Relaxed structures: Fm-3m Rh(110) on P-1 Mg2V2O7(001)

8 cells of Rh(110) on 3 of Mg2V2O7(001), with [1-1-4] along [1-10]; the film is strained by +0.7% and −4.4% in the plane and +1.6% along its normal. The learned potential PET-MAD placed the film on the substrate, for up to three pairs of terminations. DFT then relaxed up to 6 Å on each side of the interface, with the rest of the substrate held and the rest of the film rigid, and the same atoms of each slab alone.

The interface (Mg24O84Rh72V24), relaxed in r2SCAN+rVV10:
204
Lattice="-5.7073 5.3092 0 -9.0616 -5.3092 0 0 0 46.08" pbc="T T F"
O -11.35 -2.2 7.115
O -6.427 -2.2 7.115
O -7.211 3.109 7.115
O -8.09 -4.462 7.383
O -8.874 0.848 7.383
O -3.951 0.848 7.383
Mg -9.954 -0.825 7.694
Mg -5.032 -0.825 7.694
Mg -5.816 4.484 7.694
V -7.511 -3.041 8.072
V -8.295 2.268 8.072
V -3.372 2.268 8.072
O -8.781 -2.045 8.655
O -3.858 -2.045 8.655
O -4.642 3.264 8.655
O -11.106 -0.159 9.064
O -6.183 -0.159 9.064
O -1.26 -0.159 9.064
O -6.823 -3.276 9.738
O -7.607 2.033 9.738
O -2.684 2.033 9.738
V -11.566 0.669 10.389
V -6.643 0.669 10.389
V -1.72 0.669 10.389
Mg -8.324 -2.269 10.88
Mg -9.108 3.04 10.88
Mg -4.185 3.04 10.88
O -9.392 -4.024 11.167
O -10.177 1.285 11.167
O -5.254 1.285 11.167
O -12.509 -0.408 11.321
O -7.586 -0.408 11.321
O -2.663 -0.408 11.321
O -9.801 -1.459 12.153
O -4.878 -1.459 12.153
O -5.662 3.85 12.153
O -7.15 -3.164 12.405
O -7.935 2.145 12.405
O -3.012 2.145 12.405
Mg -13.925 0.385 12.615
Mg -9.002 0.385 12.615
Mg -4.079 0.385 12.615
V -10.719 -2.454 13.177
V -5.796 -2.454 13.177
V -6.58 2.856 13.177
O -9.667 -3.752 13.871
O -10.452 1.557 13.871
O -5.529 1.557 13.871
O -11.218 -1.549 14.452
O -6.295 -1.549 14.452
O -7.079 3.76 14.452
O -13.6 -0.055 14.623
O -8.677 -0.055 14.623
O -3.754 -0.055 14.623
V -8.974 -4.29 15.426
V -9.758 1.019 15.426
V -4.835 1.019 15.426
Mg -12.422 -1.066 15.936
Mg -7.499 -1.066 15.936
Mg -2.576 -1.066 15.936
O -8.188 -2.964 16.104
O -8.972 2.345 16.104
O -4.049 2.345 16.104
O -11.19 0.575 16.355
O -6.267 0.575 16.355
O -1.344 0.575 16.355
O -13.747 -0.063 17.196
O -8.824 -0.063 17.196
O -3.901 -0.063 17.196
O -11.042 -1.833 17.447
O -6.119 -1.833 17.447
O -6.904 3.476 17.447
Mg -6.808 -3.731 17.615
Mg -7.592 1.578 17.615
Mg -2.669 1.578 17.615
V -10.256 -0.507 18.125
V -5.333 -0.507 18.125
V -6.118 4.802 18.125
O -11.337 0.567 18.927
O -6.414 0.567 18.927
O -1.491 0.567 18.927
O -8.013 -3.248 19.099
O -8.797 2.061 19.099
O -3.874 2.061 19.099
O -9.563 -1.045 19.679
O -4.64 -1.045 19.679
O -5.424 4.264 19.679
V -8.511 -2.344 20.373
V -9.296 2.966 20.373
V -4.373 2.966 20.373
Mg -11.012 0.127 20.936
Mg -6.089 0.127 20.936
Mg -1.166 0.127 20.936
O -7.145 -1.655 21.144
O -12.09 -1.615 21.147
O -7.939 3.669 21.149
O -9.439 -3.35 21.394
O -10.233 1.973 21.397
O -5.292 1.955 21.387
O -7.539 0.913 22.206
O -2.578 0.939 22.274
O -9.839 -0.805 22.36
O -12.385 0.854 22.354
O -5.604 4.48 22.433
Mg -10.967 -2.497 22.524
O -4.929 -0.718 22.475
Mg -5.966 -2.544 22.635
Mg -6.767 2.766 22.627
V -8.456 -0.18 23.139
V -13.294 -0.251 23.286
V -3.542 -0.084 23.254
O -7.501 -1.557 23.768
O -2.521 -1.421 23.846
O -12.211 -1.584 23.995
O -8.932 0.569 24.515
O -8.159 -4.712 24.57
O -3.928 0.757 24.615
O -5.494 -2.769 24.737
O -6.401 2.346 24.694
V -6.754 -1.806 25.386
V -7.485 3.444 25.436
Mg -10.14 1.307 25.784
V -11.94 -1.746 25.852
Mg -5.258 1.327 25.917
O -10.694 -2.911 26.065
O -6.188 -0.379 26.139
Mg -9.102 -4.173 26.211
O -11.438 -0.131 26.244
O -6.679 4.695 26.27
O -7.886 -2.596 26.385
O -8.699 2.661 26.38
O -4.364 2.982 26.532
Rh -5.483 4.068 28.048
Rh -10.616 -3.114 28.232
Rh -6.005 -0.518 28.211
Rh -12.194 0.111 28.173
Rh -7.786 2.706 28.248
Rh -8.278 -1.861 28.262
Rh -3.722 0.833 28.313
Rh -10.001 1.474 28.396
Rh -8.55 -4.199 29.461
Rh -4.016 -1.49 29.541
Rh -1.721 -0.225 29.502
Rh -5.753 1.788 29.539
Rh -6.295 -2.85 29.569
Rh -10.277 -0.853 29.562
Rh -8.001 0.45 29.575
Rh -3.525 3.165 29.562
Rh -10.547 -3.195 30.84
Rh -8.288 -1.861 30.873
Rh -6.012 -0.535 30.858
Rh -12.282 0.145 30.861
Rh -3.749 0.809 30.909
Rh -7.739 2.805 30.876
Rh -5.48 4.128 30.874
Rh -10.007 1.465 30.972
Rh -8.559 -4.173 32.252
Rh -6.299 -2.839 32.271
Rh -4.027 -1.511 32.271
Rh -10.284 -0.876 32.264
Rh -1.755 -0.195 32.254
Rh -8.004 0.453 32.27
Rh -5.753 1.799 32.261
Rh -3.481 3.127 32.255
Rh -10.55 -3.181 33.62
Rh -8.285 -1.854 33.62
Rh -6.02 -0.526 33.62
Rh -12.272 0.137 33.62
Rh -3.754 0.801 33.62
Rh -10.006 1.465 33.62
Rh -7.741 2.792 33.62
Rh -5.475 4.119 33.62
Rh -8.558 -4.177 34.929
Rh -6.293 -2.85 34.929
Rh -4.027 -1.522 34.929
Rh -10.279 -0.859 34.929
Rh -1.762 -0.195 34.929
Rh -8.014 0.469 34.929
Rh -5.748 1.796 34.929
Rh -3.483 3.123 34.929
Rh -10.55 -3.179 36.312
Rh -8.285 -1.851 36.312
Rh -6.019 -0.524 36.312
Rh -12.271 0.14 36.312
Rh -3.754 0.803 36.312
Rh -10.005 1.467 36.312
Rh -7.74 2.794 36.312
Rh -5.475 4.122 36.312
Rh -8.558 -4.177 37.687
Rh -6.293 -2.849 37.687
Rh -4.027 -1.522 37.687
Rh -10.279 -0.858 37.687
Rh -1.762 -0.195 37.687
Rh -8.014 0.469 37.687
Rh -5.748 1.796 37.687
Rh -3.483 3.124 37.687
Rh -10.55 -3.183 38.926
Rh -8.285 -1.856 38.926
Rh -6.02 -0.529 38.926
Rh -12.271 0.135 38.926
Rh -3.754 0.798 38.926
Rh -10.006 1.462 38.926
Rh -7.741 2.789 38.926
Rh -5.475 4.117 38.926

The strained slab of Fm-3m Rh(110) alone (Rh72), relaxed in r2SCAN+rVV10:
72
Lattice="-5.7073 5.3092 0 -9.0616 -5.3092 0 0 0 24" pbc="T T F"
Rh -10.565 -3.171 6.685
Rh -8.3 -1.843 6.685
Rh -6.034 -0.516 6.685
Rh -12.286 0.148 6.685
Rh -3.769 0.811 6.685
Rh -10.021 1.475 6.685
Rh -7.755 2.802 6.685
Rh -5.49 4.13 6.685
Rh -8.572 -4.166 7.932
Rh -6.306 -2.839 7.932
Rh -4.041 -1.512 7.932
Rh -10.293 -0.848 7.932
Rh -1.776 -0.184 7.932
Rh -8.027 0.479 7.932
Rh -5.762 1.807 7.932
Rh -3.497 3.134 7.932
Rh -10.565 -3.171 9.286
Rh -8.3 -1.843 9.286
Rh -6.034 -0.516 9.286
Rh -12.286 0.148 9.286
Rh -3.769 0.811 9.286
Rh -10.021 1.475 9.286
Rh -7.755 2.802 9.286
Rh -5.49 4.13 9.286
Rh -8.572 -4.166 10.665
Rh -6.306 -2.838 10.665
Rh -4.041 -1.511 10.665
Rh -10.293 -0.848 10.665
Rh -1.776 -0.184 10.665
Rh -8.027 0.48 10.665
Rh -5.762 1.807 10.665
Rh -3.497 3.134 10.665
Rh -10.565 -3.17 12.012
Rh -8.299 -1.843 12.012
Rh -6.034 -0.516 12.012
Rh -12.286 0.148 12.012
Rh -3.769 0.812 12.012
Rh -10.02 1.475 12.012
Rh -7.755 2.802 12.012
Rh -5.49 4.13 12.012
Rh -8.572 -4.167 13.322
Rh -6.307 -2.839 13.322
Rh -4.042 -1.512 13.322
Rh -10.293 -0.848 13.322
Rh -1.776 -0.185 13.322
Rh -8.028 0.479 13.322
Rh -5.763 1.806 13.322
Rh -3.497 3.134 13.322
Rh -10.564 -3.168 14.704
Rh -8.299 -1.841 14.704
Rh -6.034 -0.513 14.704
Rh -12.285 0.15 14.704
Rh -3.768 0.814 14.704
Rh -10.02 1.477 14.704
Rh -7.754 2.805 14.704
Rh -5.489 4.132 14.704
Rh -8.573 -4.166 16.08
Rh -6.307 -2.839 16.08
Rh -4.042 -1.511 16.08
Rh -10.294 -0.848 16.08
Rh -1.776 -0.184 16.08
Rh -8.028 0.479 16.08
Rh -5.763 1.807 16.08
Rh -3.497 3.134 16.08
Rh -10.565 -3.173 17.318
Rh -8.299 -1.846 17.318
Rh -6.034 -0.518 17.318
Rh -12.286 0.145 17.318
Rh -3.769 0.809 17.318
Rh -10.02 1.473 17.318
Rh -7.755 2.8 17.318
Rh -5.489 4.127 17.318
